Relaxed structures: C2/c Bi2Se3O10(100) on Fm-3m GeTe(111)

1 cell of Bi2Se3O10(100) on 4 of GeTe(111), with [010] along [1-21]; the film is strained by +4.7% and −1.8% in the plane and −1.2% along its normal. The learned potential PET-MAD placed the film on the substrate, for up to three pairs of terminations. DFT then relaxed up to 6 Å on each side of the interface, with the rest of the substrate held and the rest of the film rigid, and the same atoms of each slab alone.

The interface (12 Bi, 28 Ge, 60 O, 18 Se and 28 Te atoms), relaxed in r2SCAN+rVV10:
146
Lattice="0 7.2808 0 -8.4071 0 0 0 0 60.48" pbc="T T F"
Ge -6.291 6.057 6.635
Ge -2.088 6.057 6.635
Te -6.301 1.146 8.025
Te -2.098 1.146 8.025
Te -8.393 4.823 8.007
Te -4.189 4.823 8.007
Ge -8.399 0.042 9.56
Ge -4.196 0.042 9.56
Ge -6.301 3.708 10.078
Ge -2.097 3.708 10.078
Te -8.403 2.41 11.543
Te -4.2 2.41 11.543
Te -6.304 6.015 11.628
Te -2.101 6.015 11.628
Ge -6.305 1.214 13.31
Ge -2.102 1.214 13.31
Ge -4.204 4.854 13.31
Ge 0 4.854 13.31
Te -4.204 0 15.026
Te 0 0 15.026
Te -6.305 3.64 15.026
Te -2.102 3.64 15.026
Ge -4.204 2.427 16.742
Ge 0 2.427 16.742
Ge -6.305 6.067 16.742
Ge -2.102 6.067 16.742
Te -6.305 1.214 18.458
Te -2.102 1.214 18.458
Te -4.204 4.854 18.458
Te 0 4.854 18.458
Ge -4.204 0 20.174
Ge 0 0 20.174
Ge -6.305 3.64 20.174
Ge -2.102 3.64 20.174
Te -4.204 2.427 21.89
Te 0 2.427 21.89
Te -6.305 6.067 21.89
Te -2.102 6.067 21.89
Ge -6.305 1.214 23.606
Ge -2.102 1.214 23.606
Ge -4.204 4.854 23.606
Ge 0 4.854 23.606
Te -6.305 3.683 25.297
Te -2.128 3.689 25.294
Te -0.009 0.039 25.352
Te -4.216 0.053 25.351
Ge -6.307 6.021 26.826
Ge -2.062 6.034 26.829
Ge -0.019 2.421 27.24
Ge -4.215 2.395 27.28
Te -6.374 1.27 28.753
Te -2.085 1.255 28.787
Te -0.029 4.922 28.806
Te -4.24 4.866 28.943
Ge -6.356 3.562 30.191
Ge -2.075 3.59 30.162
O -4.284 2.223 31.302
O -5.548 7.069 31.744
Se -4.369 0.819 32.112
O -2.875 0.077 32.271
Se -3.443 4.548 33.535
O -0.781 6.28 33.512
Se -7.599 5.729 33.585
O -4.529 1.278 33.769
O -5.086 4.173 33.837
O -2.495 3.392 34.358
Bi -2.288 0.386 34.488
Bi -6.327 2.457 34.487
O -6.82 6.888 34.593
O -7.726 4.433 34.763
O -3.344 5.778 34.789
O -0.174 2.081 36.006
O -4.329 0.477 36.303
O -5.282 2.937 36.308
Bi -1.414 3.974 36.317
O -0.968 6.853 36.312
Bi -5.774 6.053 36.446
O -2.712 2.237 36.934
O -6.96 0.45 37.226
Se -0.238 0.789 37.227
Se -4.332 1.877 37.296
O -3.408 4.827 37.64
O -7.626 5.024 37.659
O -0.675 3.187 38.757
O -4.929 6.557 38.764
Se -7.735 4.105 39.032
Se -3.532 5.725 39.025
O -6.333 3.279 39.294
O -2.181 6.639 39.299
O -3.643 4.808 40.4
O -7.862 5.002 40.418
O -8.404 0.344 40.849
Se -6.74 0.719 40.782
Se -2.532 1.862 40.793
O -4.216 2.134 40.903
Bi -5.485 3.844 41.642
O -1.727 3.039 41.748
Bi -1.285 5.979 41.652
O -5.966 6.832 41.765
O -2.512 0.574 41.992
O -6.763 2.003 41.971
O -3.545 5.611 43.238
O -7.692 4.193 43.261
O -4.316 3.148 43.486
O -0.085 6.641 43.468
Bi -4.76 0.209 43.577
Bi -0.558 2.353 43.591
O -1.829 4.066 44.33
Se -3.514 4.326 44.441
O -6.055 5.854 44.394
Se -7.718 5.478 44.454
O -6.59 1.187 44.819
O -2.401 1.384 44.838
O -8.112 2.917 45.944
O -3.857 6.827 45.937
Se -2.51 0.465 46.211
Se -6.714 2.085 46.205
O -5.363 2.999 46.479
O -1.108 6.919 46.473
O -6.825 1.168 47.58
O -2.637 1.361 47.598
Se -1.696 4.323 47.926
Se -5.785 5.426 48.029
O -7.478 5.744 48.074
O -3.305 3.945 48.273
Bi -0.28 0.158 48.793
Bi -4.611 2.21 48.918
O -0.754 3.234 48.9
O -1.678 5.694 48.966
O -5.043 6.619 48.953
O -5.839 4.104 49.219
O -2.662 0.402 50.489
O -6.672 1.78 50.489
Bi -8.101 3.794 50.678
O -7.632 6.616 50.662
O -3.501 2.805 50.848
Bi -3.703 5.799 50.821
O -0.903 2.026 51.35
O -1.486 4.872 51.493
Se -6.825 0.485 51.657
Se -2.54 1.677 51.701
O -5.252 7.188 51.751
O -3.104 6.045 53.023
Se -1.716 5.101 53.202
O -2.051 3.651 53.826
O -0.436 5.895 53.759

The strained slab of C2/c Bi2Se3O10(100) alone (12 Bi, 60 O and 18 Se atoms), relaxed in r2SCAN+rVV10:
90
Lattice="0 7.2808 0 -8.4071 0 0 0 0 35.84" pbc="T T F"
O -4.017 2.614 6.743
O -5.677 0.412 6.997
Se -4.345 1.2 7.438
O -2.989 0.217 7.607
O -0.663 6.602 8.762
Se -3.407 4.688 8.871
Se -7.522 5.968 8.936
O -4.491 1.528 9.147
O -5.045 4.364 9.262
O -2.425 3.537 9.663
Bi -2.263 0.552 9.779
Bi -6.284 2.604 9.876
O -6.734 7.105 9.967
O -7.731 4.68 10.105
O -3.212 5.905 10.123
O -0.122 2.245 11.353
Bi -1.381 4.142 11.636
O -0.936 7.012 11.614
O -4.308 0.591 11.67
O -5.287 3.042 11.706
Bi -5.774 6.19 11.832
O -2.682 2.371 12.202
O -6.962 0.573 12.622
Se -0.234 0.94 12.561
Se -4.272 1.996 12.649
O -3.398 4.935 13.004
O -7.616 5.132 13.023
O -0.665 3.295 14.121
O -4.919 6.665 14.128
Se -7.725 4.213 14.396
Se -3.522 5.833 14.389
O -6.323 3.387 14.658
O -2.17 6.747 14.663
O -3.632 4.916 15.764
O -7.852 5.11 15.782
Se -6.73 0.827 16.146
O -8.394 0.452 16.213
Se -2.522 1.97 16.157
O -4.206 2.242 16.267
Bi -5.475 3.952 17.006
Bi -1.275 6.087 17.016
O -1.717 3.147 17.112
O -5.956 6.94 17.13
O -6.753 2.111 17.335
O -2.502 0.682 17.356
O -7.682 4.301 18.625
O -3.535 5.719 18.602
O -4.306 3.256 18.85
O -0.074 6.749 18.832
Bi -4.749 0.317 18.941
Bi -0.548 2.461 18.955
O -1.819 4.174 19.694
Se -3.504 4.434 19.805
Se -7.708 5.586 19.818
O -6.045 5.962 19.758
O -6.58 1.295 20.183
O -2.391 1.492 20.202
O -8.102 3.025 21.308
O -3.847 6.935 21.3
Se -2.5 0.573 21.575
Se -6.704 2.193 21.569
O -5.353 3.107 21.843
O -1.098 7.027 21.837
O -6.815 1.276 22.944
O -2.627 1.469 22.962
Se -1.686 4.431 23.29
Se -5.775 5.534 23.393
O -7.467 5.852 23.438
O -3.295 4.053 23.637
Bi -0.27 0.266 24.157
Bi -4.601 2.318 24.282
O -0.744 3.342 24.264
O -1.668 5.802 24.33
O -5.033 6.727 24.317
O -5.829 4.212 24.583
O -2.652 0.51 25.853
O -6.662 1.888 25.853
Bi -8.091 3.902 26.042
O -7.622 6.724 26.026
O -3.49 2.913 26.212
Bi -3.693 5.907 26.185
O -0.892 2.134 26.714
O -1.476 4.98 26.858
Se -6.815 0.593 27.021
O -5.242 0.015 27.115
Se -2.53 1.785 27.065
O -3.094 6.153 28.387
Se -1.706 5.209 28.566
O -0.426 6.003 29.123
O -2.041 3.759 29.19
